Relaxed surfaces of ScNb2N3 (C2/m)

Miller indices refer to the conventional cell with roughly a = 5.4 Å, b = 9.4 Å, c = 5.4 Å, beta = 109.5°. A slab's termination, or an adsorbate's site, needn't be the most stable one. Unless it was free, the lattice is the bulk crystal's, which may come from another functional.

A (131) slab (30 N, 20 Nb and 10 Sc atoms), relaxed in r2SCAN with the first 12 atoms held:
60
Lattice="7.0151 0 0 2.7179 8.3465 0 0 0 24.0326" pbc="T T F"
Nb 2.295 3.868 11.897
N 6.01 0.333 11.956
N 1.773 1.748 12.019
Nb 6.632 2.44 12.016
N 4.476 3.133 12.013
Sc 5.193 5.225 12.01
Nb 7.991 6.614 12.016
N 5.882 7.326 11.975
Sc 3.773 8.003 12.023
Nb 3.953 1.013 12.136
N 7.254 4.548 12.077
N 3.085 5.902 12.057
N 5.962 7.26 7.343
N 1.78 1.713 7.422
N 3.171 5.917 7.451
N 5.976 0.416 7.588
N 4.626 3.11 7.616
Sc 2.498 3.811 7.584
N 7.315 4.467 7.571
Sc 8.044 6.595 7.597
Nb 3.776 0.941 7.74
Nb 6.75 2.394 7.796
Nb 5.223 5.298 7.757
Nb 3.917 7.946 7.765
Nb 1.7 1.769 9.74
N 2.501 3.788 9.704
Nb 5.846 7.321 9.655
Sc 5.97 0.305 9.833
N 3.842 1.032 9.831
N 6.595 2.427 9.849
Sc 4.519 3.12 9.817
N 5.252 5.211 9.796
Nb 3.06 5.886 9.782
N 7.955 6.617 9.758
Nb 7.457 4.491 9.887
N 3.759 7.996 9.863
Nb 5.807 0.389 14.146
Sc 1.73 1.761 14.215
N 6.669 2.454 14.184
N 2.407 3.849 14.202
Sc 7.294 4.576 14.199
N 5.208 5.232 14.17
N 3.715 8.017 14.236
N 3.748 1.093 14.329
Nb 4.549 3.112 14.292
N 8.027 6.61 14.274
Nb 5.907 7.341 14.251
Nb 3.12 5.906 14.378
Nb 6.514 2.487 16.237
Nb 2.473 3.94 16.293
Nb 5.05 5.281 16.267
Nb 3.744 7.929 16.275
Sc 3.751 1.07 16.449
N 1.623 1.771 16.417
N 7.288 4.465 16.445
Sc 7.938 6.632 16.435
N 5.949 0.414 16.462
N 4.469 3.168 16.611
N 5.796 7.31 16.581
N 3.005 5.967 16.69

A (10-1) slab (30 N, 20 Nb and 10 Sc atoms), relaxed in r2SCAN with the first 12 atoms held:
60
Lattice="6.312 0 0 0 9.3985 0 0 0 23.7108" pbc="T T F"
N 4.782 3.102 11.839
N 4.782 6.297 11.839
N 1.685 0 11.857
N 4.669 0 11.854
Nb 0.021 1.398 11.855
Sc 3.177 1.576 11.855
N 1.572 3.102 11.872
Nb 0.021 4.699 11.855
Nb 3.177 4.699 11.855
N 1.572 6.297 11.872
Sc 3.177 7.823 11.855
Nb 0.021 8 11.855
N 1.635 0 7.339
N 4.709 0 7.351
N 4.711 3.128 7.362
N 1.601 3.162 7.449
N 1.601 6.237 7.449
N 4.711 6.27 7.362
Sc 0.004 1.571 7.494
Sc 0.004 7.828 7.494
Nb 3.168 1.516 7.633
Nb 3.168 7.882 7.633
Nb 3.174 4.699 7.662
Nb 6.264 4.699 7.664
Nb 1.695 0 9.627
Nb 4.611 0 9.609
N 6.286 1.541 9.644
Nb 4.751 3.3 9.635
Nb 4.751 6.098 9.635
N 6.286 7.857 9.644
N 3.2 1.674 9.674
Sc 1.562 3.094 9.687
N 0.128 4.699 9.725
N 3.046 4.699 9.7
Sc 1.562 6.304 9.687
N 3.2 7.724 9.674
N 3.153 1.674 14.037
Sc 4.791 3.094 14.023
N 3.307 4.699 14.011
N 6.225 4.699 13.986
Sc 4.791 6.304 14.023
N 3.153 7.724 14.037
Nb 1.742 0 14.101
Nb 4.659 0 14.084
N 0.068 1.541 14.066
Nb 1.603 3.3 14.075
Nb 1.603 6.098 14.075
N 0.068 7.857 14.066
Nb 0.09 4.699 16.047
Nb 3.18 4.699 16.049
Nb 3.185 1.516 16.077
Nb 3.185 7.882 16.077
Sc 0.037 1.571 16.217
Sc 0.037 7.828 16.217
N 1.642 3.128 16.349
N 4.753 3.162 16.262
N 4.753 6.237 16.262
N 1.642 6.27 16.349
N 1.644 0 16.359
N 4.718 0 16.372
